Relaxed surfaces of BiZn6InSn4O6 (Pm)

Miller indices refer to the conventional cell with roughly a = 18.1 Å, b = 3.2 Å, c = 5.2 Å, beta = 90.6°. A slab's termination, or an adsorbate's site, needn't be the most stable one. Unless it was free, the lattice is the bulk crystal's, which may come from another functional.

A (100) slab (1 Bi, 1 In, 6 O, 4 Sn and 6 Zn atoms), relaxed in RPBE with the first 10 atoms held:
18
Lattice="3.3285 0 0 0 5.2906 0 0 0 31.5543" pbc="T T F"
Zn 0 0.803 11.076
O 0 4.068 11.116
O 0 1.417 13.029
Zn 0 3.45 13.015
Zn 1.664 0.795 14.001
O 1.664 4.091 14.018
Sn 1.664 2.869 15.972
Sn 0 5.053 17.637
Sn 1.664 2.444 19.398
Sn 0 4.986 20.893
O 0 1.387 7.267
Zn 0 3.239 7.587
Zn 1.664 0.787 8.094
O 1.664 4.058 8.225
O 1.664 1.407 10.132
Zn 1.664 3.412 10.195
In 1.664 2.129 22.75
Bi 0 4.692 24.071

A (100) slab with H added as an adsorbate (2 Bi, 1 H, 2 In, 12 O, 8 Sn and 12 Zn atoms), relaxed in RPBE with the first 24 atoms held:
37
Lattice="3.3285 5.2906 0 -3.3285 5.2906 0 0 0 31.5543" pbc="T T F"
Bi 0 4.692 6.234
Bi 0 9.982 6.234
In -1.664 7.42 7.554
In 1.664 7.42 7.554
Sn 0 4.986 9.411
Sn 0 10.277 9.411
Sn -1.664 7.734 10.906
Sn 1.664 7.734 10.906
Sn 0 5.053 12.667
Sn 0 10.344 12.667
Sn -1.664 2.869 14.332
Sn 1.664 2.869 14.332
O -1.664 4.091 16.286
O 1.664 4.091 16.286
Zn -1.664 6.086 16.303
Zn 1.664 6.086 16.303
O 0 1.417 17.275
Zn 0 3.45 17.289
O 0 6.707 17.275
Zn 0 8.741 17.289
Zn 0 0.803 19.228
O 0 4.068 19.188
Zn 0 6.093 19.228
O 0 9.358 19.188
Zn -1.666 3.433 20.115
Zn 1.666 3.433 20.115
O -1.672 6.705 20.228
O 1.672 6.705 20.228
O -1.696 4.051 22.128
O 1.696 4.051 22.128
Zn -1.575 6.059 22.13
Zn 1.575 6.059 22.13
Zn 0 8.502 22.849
Zn 0 3.484 22.902
O 0 1.447 23.134
O 0 6.621 23.165
H 0 1.161 24.066

A (100) slab with H added as an adsorbate (2 Bi, 1 H, 2 In, 12 O, 8 Sn and 12 Zn atoms), relaxed in RPBE with the first 32 atoms held:
37
Lattice="3.3285 5.2906 0 -3.3285 5.2906 0 0 0 31.5543" pbc="T T F"
O 0 1.387 6.017
O 0 6.677 6.017
Zn 0 3.239 6.337
Zn 0 8.53 6.337
Zn -1.664 6.078 6.844
Zn 1.664 6.078 6.844
O -1.664 4.058 6.975
O 1.664 4.058 6.975
Zn -1.664 3.412 8.945
Zn 1.664 3.412 8.945
O -1.664 6.698 8.882
O 1.664 6.698 8.882
Zn 0 0.803 9.826
Zn 0 6.093 9.826
O 0 4.068 9.866
O 0 9.358 9.866
O 0 1.417 11.779
Zn 0 3.45 11.765
O 0 6.707 11.779
Zn 0 8.741 11.765
O -1.664 4.091 12.768
O 1.664 4.091 12.768
Zn -1.664 6.086 12.751
Zn 1.664 6.086 12.751
Sn -1.664 2.869 14.722
Sn 1.664 2.869 14.722
Sn 0 5.053 16.387
Sn 0 10.344 16.387
Sn -1.664 7.734 18.148
Sn 1.664 7.734 18.148
Sn 0 4.986 19.643
Sn 0 10.277 19.643
In -1.758 7.468 21.474
In 1.663 7.493 21.482
Bi -0.046 4.866 22.792
Bi -0.089 9.622 23.232
H -0.135 8.262 24.488

A (100) slab (2 Bi, 2 In, 12 O, 8 Sn and 12 Zn atoms), relaxed in RPBE with the first 32 atoms held:
36
Lattice="3.3285 5.2906 0 -3.3285 5.2906 0 0 0 31.5543" pbc="T T F"
O 0 1.387 6.017
O 0 6.677 6.017
Zn 0 3.239 6.337
Zn 0 8.53 6.337
Zn -1.664 6.078 6.844
Zn 1.664 6.078 6.844
O -1.664 4.058 6.975
O 1.664 4.058 6.975
Zn -1.664 3.412 8.945
Zn 1.664 3.412 8.945
O -1.664 6.698 8.882
O 1.664 6.698 8.882
Zn 0 0.803 9.826
Zn 0 6.093 9.826
O 0 4.068 9.866
O 0 9.358 9.866
O 0 1.417 11.779
Zn 0 3.45 11.765
O 0 6.707 11.779
Zn 0 8.741 11.765
O -1.664 4.091 12.768
O 1.664 4.091 12.768
Zn -1.664 6.086 12.751
Zn 1.664 6.086 12.751
Sn -1.664 2.869 14.722
Sn 1.664 2.869 14.722
Sn 0 5.053 16.387
Sn 0 10.344 16.387
Sn -1.664 7.734 18.148
Sn 1.664 7.734 18.148
Sn 0 4.986 19.643
Sn 0 10.277 19.643
In -1.653 7.444 21.55
In 1.666 7.447 21.559
Bi 0.001 4.726 22.806
Bi -0.005 10.042 22.804
